Relaxed structures from a DFT study of these cases:
- pseudomorphic V on Os(0001)
- V (Im-3m)

They can include metastable forms and reference structures, such as a clean host or a free molecule. Learned potentials proposed many of the starting structures, and made any amorphous part.

Whole layers (Os8V, net moment 1.8 μB), relaxed in r2SCAN+rVV10 with the first 2 atoms held:
9
Lattice="2.7307 0 0 1.3654 2.3649 0 0 0 37.1" pbc="T T F"
Os 0 0 2
Os 2.731 1.577 4.155
Os 0 0 6.295
Os 2.731 1.577 8.466
Os 0 0 10.622
Os 2.731 1.577 12.768
Os 2.731 0 14.91
Os 2.731 1.577 17.097
V 1.366 2.364 19.162

Whole layers (Os8V, net moment 1.7 μB), relaxed in r2SCAN+rVV10 with the first 2 atoms held:
9
Lattice="2.7307 0 0 1.3654 2.3649 0 0 0 37.1" pbc="T T F"
Os 0 0 2
Os 2.731 1.577 4.155
Os 1.365 2.363 6.297
Os 2.731 1.573 8.46
Os 1.365 2.36 10.621
Os 2.731 1.571 12.778
Os 1.365 2.359 14.896
Os 2.731 1.57 17.105
V 1.365 0.78 19.215

Whole layers (Os8V, net moment 1 μB), relaxed in PBEsol with the first 2 atoms held:
9
Lattice="2.7284 0 0 1.3642 2.3629 0 0 0 37.0688" pbc="T T F"
Os 0 0 1.998
Os 2.728 1.575 4.151
Os 2.728 0 6.291
Os 2.728 1.575 8.46
Os 2.728 0 10.614
Os 2.727 1.576 12.764
Os 2.727 0.001 14.905
Os 2.727 1.576 17.073
V 2.726 0.001 19.184

Whole layers (Os8V, net moment 1 μB), relaxed in rev-vdW-DF2 with the first 2 atoms held:
9
Lattice="2.7462 0 0 1.3731 2.3783 0 0 0 37.3107" pbc="T T F"
Os 0 0 2.011
Os 2.746 1.585 4.178
Os 0 0 6.331
Os 2.746 1.586 8.513
Os 0 0 10.682
Os 2.746 1.586 12.845
Os 0 0 14.998
Os 2.746 1.586 17.183
V 0 0 19.302

Whole layers (Os8V, net moment 1.2 μB), relaxed in RPBE with the first 2 atoms held:
9
Lattice="2.7636 0 0 1.3818 2.3934 0 0 0 37.5471" pbc="T T F"
Os 0 0 2.024
Os 2.764 1.596 4.205
Os 0 0 6.371
Os 2.764 1.595 8.566
Os 1.382 2.393 10.747
Os 2.764 1.595 12.923
Os 1.382 2.393 15.089
Os 2.764 1.595 17.288
V 1.383 2.392 19.426

Whole layers (Os8V2, net moment 1.3 μB), relaxed in r2SCAN+rVV10 with the first 2 atoms held:
10
Lattice="2.7307 0 0 1.3654 2.3649 0 0 0 37.1" pbc="T T F"
Os 0 0 2
Os 2.731 1.577 4.155
Os 1.365 2.364 6.296
Os 2.731 1.574 8.467
Os 1.366 2.364 10.617
Os 2.731 1.577 12.769
Os 2.731 0.009 14.919
Os 2.732 1.587 17.071
V 1.367 2.148 19.224
V 2.732 2.242 21.202

Whole layers (Os8V2), relaxed in PBEsol with the first 2 atoms held:
10
Lattice="2.7284 0 0 1.3642 2.3629 0 0 0 37.0688" pbc="T T F"
Os 0 0 1.998
Os 2.728 1.575 4.151
Os 0 0 6.293
Os 2.728 1.574 8.463
Os 2.728 0.001 10.614
Os 2.728 1.576 12.768
Os 2.728 0.007 14.917
Os 2.728 1.58 17.067
V 1.364 2.154 19.221
V 2.728 2.209 21.169

Whole layers (Os8V2), relaxed in rev-vdW-DF2 with the first 2 atoms held:
10
Lattice="2.7462 0 0 1.3731 2.3783 0 0 0 37.3107" pbc="T T F"
Os 0 0 2.011
Os 2.746 1.585 4.178
Os 1.373 2.377 6.332
Os 2.747 1.582 8.515
Os 1.374 2.375 10.679
Os 2.748 1.581 12.846
Os 0.002 0.001 15.008
Os 2.748 1.584 17.172
V 1.377 2.165 19.336
V 2.751 2.222 21.294

Whole layers (Os8V2, net moment 0.6 μB), relaxed in RPBE with the first 2 atoms held:
10
Lattice="2.7636 0 0 1.3818 2.3934 0 0 0 37.5471" pbc="T T F"
Os 0 0 2.024
Os 2.764 1.596 4.205
Os 1.382 2.392 6.372
Os 2.763 1.592 8.569
Os 1.381 2.389 10.745
Os 2.763 1.591 12.926
Os 2.762 0.001 15.1
Os 2.762 1.595 17.276
V 1.378 2.211 19.47
V 2.758 2.267 21.481

Whole layers (Os8V3), relaxed in PBEsol with the first 2 atoms held:
11
Lattice="2.7284 0 0 1.3642 2.3629 0 0 0 37.0688" pbc="T T F"
Os 0 0 1.998
Os 2.728 1.575 4.151
Os 1.364 2.362 6.293
Os 2.728 1.574 8.464
Os 4.092 2.362 10.614
Os 2.727 1.576 12.765
Os 2.727 0.011 14.917
Os 2.726 1.596 17.07
V 1.361 2.026 19.218
V 2.726 2.116 21.26
V 1.362 2.126 23.211

Whole layers (Os8V3), relaxed in rev-vdW-DF2 with the first 2 atoms held:
11
Lattice="2.7462 0 0 1.3731 2.3783 0 0 0 37.3107" pbc="T T F"
Os 0 0 2.011
Os 2.746 1.585 4.178
Os 1.373 2.377 6.332
Os 2.746 1.583 8.517
Os 1.373 2.376 10.68
Os 2.746 1.584 12.844
Os 2.746 0.01 15.008
Os 2.746 1.604 17.178
V 1.373 2.011 19.333
V 2.746 2.105 21.385
V 1.372 2.116 23.348

Whole layers (Os8V3, net moment 0.5 μB), relaxed in RPBE with the first 2 atoms held:
11
Lattice="2.7636 0 0 1.3818 2.3934 0 0 0 37.5471" pbc="T T F"
Os 0 0 2.024
Os 2.764 1.596 4.205
Os 1.382 2.392 6.371
Os 2.764 1.593 8.569
Os 1.382 2.391 10.745
Os 2.764 1.594 12.922
Os 2.764 0.011 15.099
Os 2.764 1.616 17.279
V 1.382 1.994 19.463
V 2.764 2.087 21.568
V 1.382 2.099 23.593

Whole layers (Os8V3, net moment 1.2 μB), relaxed in r2SCAN+rVV10 with the first 2 atoms held:
11
Lattice="2.7307 0 0 1.3654 2.3649 0 0 0 37.1" pbc="T T F"
Os 0 0 2
Os 2.731 1.577 4.155
Os 1.365 2.364 6.296
Os 2.731 1.575 8.467
Os 1.365 2.363 10.617
Os 2.731 1.576 12.768
Os 2.731 0.014 14.918
Os 2.731 1.597 17.076
V 1.366 1.866 19.22
V 2.731 1.944 21.282
V 1.366 1.963 23.276

Whole layers (Os8V), relaxed in r2SCAN+rVV10 with the first 2 atoms held:
9
Lattice="2.7307 0 0 1.3654 2.3649 0 0 0 37.1" pbc="T T F"
Os 0 0 2
Os 2.731 1.577 4.155
Os 0 0 6.294
Os 2.729 1.577 8.469
Os 1.37 2.362 10.621
Os 2.741 1.571 12.756
Os 1.38 2.356 14.927
V 2.595 1.655 17.055
Os 1.598 2.23 19.063

Whole layers (Os8V), relaxed in r2SCAN+rVV10 with the first 2 atoms held:
9
Lattice="2.7307 0 0 1.3654 2.3649 0 0 0 37.1" pbc="T T F"
Os 0 0 2
Os 2.731 1.577 4.155
Os 2.731 0.001 6.297
Os 2.731 1.578 8.47
Os 2.731 0.002 10.621
Os 2.731 1.578 12.761
Os 2.731 0.002 14.927
V 2.731 1.576 17.063
Os 1.365 0.789 19.017

Whole layers (Os8V), relaxed in r2SCAN+rVV10 with the first 2 atoms held:
9
Lattice="2.7307 0 0 1.3654 2.3649 0 0 0 37.1" pbc="T T F"
Os 0 0 2
Os 2.731 1.577 4.155
Os 0 0 6.297
Os 2.727 1.574 8.472
Os 4.092 2.363 10.618
Os 2.733 1.578 12.76
Os 0.008 0.004 14.934
V 2.506 1.442 17.044
Os 1.322 0.761 19

Whole layers (Os8V), relaxed in PBEsol with the first 2 atoms held:
9
Lattice="2.7284 0 0 1.3642 2.3629 0 0 0 37.0688" pbc="T T F"
Os 0 0 1.998
Os 2.728 1.575 4.151
Os 4.092 2.363 6.294
Os 2.724 1.573 8.466
Os 4.087 2.36 10.616
Os 2.728 1.575 12.759
Os 0.003 0.002 14.926
V 2.536 1.464 17.047
Os 1.336 0.772 19.009

Whole layers (Os8V), relaxed in rev-vdW-DF2 with the first 2 atoms held:
9
Lattice="2.7462 0 0 1.3731 2.3783 0 0 0 37.3107" pbc="T T F"
Os 0 0 2.011
Os 2.746 1.585 4.178
Os 2.746 0.001 6.334
Os 2.742 1.584 8.521
Os 4.115 2.377 10.682
Os 2.747 1.587 12.838
Os 0.007 0.005 15.023
V 2.55 1.475 17.148
Os 1.346 0.778 19.118

Whole layers (Os8V), relaxed in RPBE with the first 2 atoms held:
9
Lattice="2.7636 0 0 1.3818 2.3934 0 0 0 37.5471" pbc="T T F"
Os 0 0 2.024
Os 2.764 1.596 4.205
Os 2.763 0 6.372
Os 2.76 1.594 8.572
Os 4.141 2.391 10.747
Os 2.764 1.597 12.915
Os 0.006 0.004 15.111
V 2.567 1.484 17.263
Os 1.364 0.79 19.252
